Relaxed structures: GaAs/In0.25Ga0.75P on GaAs0.8P0.2(001)

Each layer is strained to the substrate's lattice, and an alloy is one quasirandom cell.

Bulk In0.25Ga0.75P, strained in its (001) plane (12 Ga, 4 In and 16 P atoms), relaxed in r2SCAN+rVV10:
32
Lattice="7.9309 0 0 0 7.9309 0 0 0 10.9802" pbc="T T T"
Ga 4.013 3.98 0.66
Ga 7.878 3.986 0.652
Ga 4.025 7.914 0.666
In 7.879 7.911 0.661
P 1.977 3.966 1.881
P 2.084 0 1.966
P 5.945 3.982 2.085
P 5.856 7.922 2.169
In 1.997 2.004 3.453
Ga 5.929 2 3.47
In 1.998 5.927 3.454
Ga 5.93 5.936 3.463
P 4.055 1.993 4.913
P 7.837 1.983 4.886
P 4.071 5.936 4.89
P 7.824 5.948 4.863
Ga 4.012 3.979 6.203
Ga 7.877 3.981 6.198
Ga 4.014 7.915 6.209
Ga 7.88 7.915 6.202
P 1.991 4.055 7.441
P 1.981 7.839 7.468
P 5.948 0.001 7.599
P 5.932 3.965 7.574
In 2.004 1.997 8.899
Ga 5.932 1.999 8.908
Ga 2.001 5.929 8.881
Ga 5.937 5.932 8.901
P 7.924 5.856 10.183
P 7.825 2.078 10.27
P 3.984 5.947 10.266
P 4.077 1.98 10.352

A superlattice of the two layers (24 As, 41 Ga, 7 In and 24 P atoms), relaxed in r2SCAN:
96
Lattice="7.9309 0 0 0 7.9309 0 0 0 33.5315" pbc="T T T"
Ga 4.004 0.004 0.748
Ga 7.887 0.004 0.734
Ga 7.886 3.963 0.742
Ga 4.004 3.963 0.788
As 1.977 0.004 2.118
As 1.969 3.963 2.133
As 5.949 0.002 2.204
As 5.957 3.964 2.221
Ga 1.977 5.952 3.55
Ga 1.977 1.98 3.555
Ga 5.95 1.98 3.614
Ga 5.95 5.952 3.611
As 0.013 1.981 5.003
As 3.95 1.982 4.998
As 3.949 5.949 4.995
As 0.013 5.951 5
Ga 0.007 0 6.416
Ga 3.957 0 6.415
Ga 0.007 3.966 6.416
Ga 3.957 3.966 6.415
As 1.98 0 7.836
As 5.95 0 7.825
As 1.981 3.966 7.841
As 5.948 3.966 7.83
Ga 5.952 1.979 9.25
Ga 5.952 5.952 9.25
Ga 1.98 1.979 9.251
Ga 1.98 5.952 9.251
As 0.004 1.981 10.676
As 3.963 1.971 10.659
As 0.004 5.95 10.676
As 3.963 5.96 10.658
Ga 3.961 3.966 12.048
Ga 0.008 0 12.101
Ga 3.961 0 12.096
Ga 0.009 3.966 12.095
As 5.947 -0.001 13.505
As 2.011 3.967 13.498
As 5.926 3.966 13.464
As 1.988 7.93 13.538
Ga 2.012 2.002 14.943
Ga 5.931 2.002 14.893
Ga 2.012 5.93 14.949
Ga 5.931 5.929 14.897
As 7.912 2.075 16.28
As 7.91 5.856 16.288
As 3.998 1.983 16.375
As 4.001 5.949 16.382
Ga 4.017 0.004 17.813
In 7.889 0.004 17.8
Ga 4.005 3.962 17.807
Ga 7.887 3.962 17.799
P 1.977 3.963 19.035
P 2.083 0.002 19.118
P 5.946 3.957 19.217
P 5.86 0.01 19.3
In 1.995 2.004 20.606
Ga 5.929 1.998 20.623
In 1.995 5.927 20.599
Ga 5.93 5.934 20.581
P 7.836 1.982 22.032
P 4.075 5.935 22.018
P 7.817 5.947 21.994
P 4.055 1.993 22.057
Ga 4.014 3.982 23.337
Ga 7.876 3.983 23.333
Ga 4.016 7.91 23.34
Ga 7.878 7.911 23.336
P 1.991 4.055 24.571
P 1.982 7.836 24.595
P 5.948 -0.001 24.728
P 5.933 3.966 24.704
In 2.003 1.994 26.026
Ga 5.934 1.999 26.029
Ga 2.001 5.93 26.006
Ga 5.937 5.933 26.023
P 7.922 5.858 27.303
P 7.823 2.076 27.395
P 3.985 5.948 27.382
P 4.079 1.979 27.472
Ga 7.874 3.99 28.747
Ga 4.014 3.984 28.751
Ga 4.026 7.909 28.761
In 7.876 7.908 28.767
P 1.978 3.97 29.964
P 2.087 7.929 30.06
P 5.942 3.99 30.176
P 5.85 7.913 30.271
In 1.998 2.011 31.532
Ga 5.922 2.006 31.543
In 1.999 5.923 31.541
Ga 5.922 5.93 31.577
P 7.83 1.987 32.944
P 4.058 2.006 32.988
P 4.052 5.927 33.005
P 7.836 5.946 32.96
